Relaxed point defects in ScZr2N2 (Immm)

Each is one defect in a periodic cell, named by the atoms that it adds and removes. Nearby atoms may have rearranged, and its site needn't be the most stable one. Unless it was free, the lattice is the bulk crystal's, which may come from another functional.

One N vacancy (N19Sc10Zr20), relaxed in r2SCAN:
49
Lattice="-3.2763 9.0608 0 -4.9145 -6.7956 -4.8907 -8.1908 -2.2652 4.8907" pbc="T T T"
N -6.578 -6.796 -3.317
N -6.556 -2.267 -3.3
Zr -6.524 -4.541 -3.128
Zr -9.803 0.013 -3.135
Zr -6.551 -0.049 -3.115
Zr -6.561 4.571 -3.11
Zr -8.166 -6.794 -1.786
Zr -11.461 -2.263 -1.78
Zr -8.178 -2.268 -1.769
Zr -4.918 -2.267 -1.76
Zr -8.23 2.267 -1.691
Zr -4.88 2.267 -1.698
N -11.466 -4.527 -1.602
N -8.196 -4.533 -1.604
N -11.449 -0.007 -1.621
N -8.192 0.001 -1.599
N -4.914 0.006 -1.592
N -8.198 4.526 -1.582
N -4.909 4.537 -1.599
Sc -13.105 -4.532 0.003
Sc -9.823 -4.517 -0.005
Sc -6.55 -4.517 0.011
Sc -13.032 -0.001 -0.042
Sc -9.817 -0.006 -0.008
Sc -6.553 0 0
Sc -3.288 0 -0.008
Sc -0.072 0.002 -0.044
Sc -6.555 4.52 -0.014
Sc -3.284 4.52 -0.003
N -11.462 -4.529 1.6
N -8.193 -4.534 1.599
N -11.441 0 1.57
N -8.195 0.002 1.609
N -4.91 0.001 1.611
N -8.187 4.528 1.613
N -4.918 4.53 1.604
Zr -8.175 -2.26 1.755
Zr -11.493 -2.248 1.761
Zr -11.493 2.252 1.762
Zr -8.19 2.262 1.778
Zr -4.913 2.259 1.77
Zr -8.209 6.798 1.755
Zr -9.838 -4.528 3.109
Zr -9.851 0 3.104
Zr -6.554 -0.02 3.159
Zr -9.836 4.551 3.154
N -9.848 -2.265 3.277
N -9.827 2.272 3.276
N -9.828 6.794 3.352
